Relaxed surfaces of CsTaP2O8 (P-3)

Miller indices refer to the conventional cell with roughly a = 5.1 Å, c = 8.2 Å. A slab's termination, or an adsorbate's site, needn't be the most stable one. Unless it was free, the lattice is the bulk crystal's, which may come from another functional.

A (0001) slab (4 Cs, 32 O, 8 P and 4 Ta atoms), relaxed in r2SCAN+rVV10:
48
Lattice="5.0416 0 0 0 8.7322 0 0 0 33.9575" pbc="T T F"
Cs 5.04 0.037 8.524
O 5.031 5.973 9.339
O 2.52 1.33 9.381
P 5.029 5.86 10.807
P 2.524 1.431 10.861
O 2.1 2.819 11.4
O 4.055 4.794 11.385
O 1.38 5.514 11.414
O 1.543 0.398 11.492
O 3.928 1.132 11.46
O 4.613 7.209 11.487
Ta 2.517 4.382 12.516
Ta 5.035 8.73 12.641
O 3.642 3.251 13.671
O 0.981 3.968 13.674
O 2.938 5.911 13.682
O 0.409 1.551 13.75
O 1.115 7.6 13.772
O 3.486 8.334 13.765
P 5.031 2.951 14.302
P 2.523 7.252 14.345
O 5.019 2.984 15.779
O 2.54 7.213 15.82
Cs 0.012 0.02 16.964
Cs 2.509 4.346 16.993
O 5.023 5.885 18.137
O 2.543 1.382 18.178
P 5.039 5.847 19.612
P 2.531 1.416 19.656
O 2.112 2.815 20.207
O 4.076 4.764 20.193
O 1.406 5.499 20.186
O 1.539 0.398 20.283
O 3.92 1.115 20.287
O 4.624 7.188 20.275
Ta 2.527 4.369 21.316
Ta 0.004 8.717 21.442
O 3.635 3.234 22.498
O 0.978 3.968 22.466
O 2.95 5.889 22.471
O 1.141 7.585 22.544
O 0.421 1.547 22.557
O 3.507 8.304 22.572
P 5.039 2.935 23.096
P 2.534 7.238 23.15
O 0.001 3.036 24.577
O 2.532 7.126 24.618
Cs 2.523 4.329 25.434

A (0001) slab (6 Cs, 48 O, 12 P and 6 Ta atoms), relaxed in r2SCAN+rVV10 with the first 26 atoms held:
72
Lattice="5.0416 0 0 0 8.7322 0 0 0 42.7462" pbc="T T F"
Cs 0 0 16.979
Cs 2.521 4.366 16.979
O 2.521 1.455 18.152
O 0 5.821 18.152
P 2.521 1.455 19.628
P 0 5.821 19.628
O 1.543 0.405 20.233
O 3.919 1.134 20.233
O 2.1 2.827 20.233
O 4.064 4.771 20.233
O 1.399 5.5 20.233
O 4.621 7.193 20.233
Ta 0 0 21.373
Ta 2.521 4.366 21.373
O 0.421 1.539 22.513
O 3.643 3.232 22.513
O 0.977 3.961 22.513
O 2.942 5.905 22.513
O 1.122 7.598 22.513
O 3.498 8.327 22.513
P 0 2.911 23.118
P 2.521 7.277 23.118
O 0 2.911 24.595
O 2.521 7.277 24.595
Cs 0 0 25.767
Cs 2.521 4.366 25.767
Cs 5.039 0.034 8.53
O 5.039 5.964 9.343
O 2.519 1.34 9.38
P 5.033 5.857 10.811
P 2.524 1.434 10.861
O 2.102 2.819 11.408
O 4.059 4.793 11.392
O 1.383 5.514 11.423
O 1.544 0.398 11.487
O 3.928 1.132 11.456
O 4.614 7.208 11.484
Ta 2.522 4.381 12.523
Ta 5.037 8.73 12.637
O 0.413 1.549 13.744
O 3.649 3.252 13.676
O 0.989 3.966 13.685
O 2.942 5.912 13.692
O 1.115 7.597 13.767
O 3.485 8.337 13.758
P 5.037 2.945 14.307
P 2.523 7.257 14.343
O 5.026 2.968 15.784
O 2.537 7.231 15.819
O 5.025 5.868 26.927
O 2.537 1.399 26.962
P 2.525 1.421 28.439
P 5.039 5.841 28.403
O 2.108 2.817 29.002
O 4.077 4.762 28.988
O 1.406 5.501 28.979
O 1.532 0.4 29.061
O 3.913 1.114 29.07
O 4.62 7.187 29.054
Ta 2.525 4.369 30.109
Ta 5.041 8.717 30.223
O 0.418 1.547 31.338
O 3.634 3.234 31.29
O 0.977 3.968 31.259
O 2.948 5.89 31.262
O 1.138 7.585 31.323
O 3.503 8.306 31.354
P 5.038 2.932 31.885
P 2.529 7.242 31.935
O 0.002 3.027 33.366
O 2.524 7.134 33.403
Cs 2.524 4.332 34.216
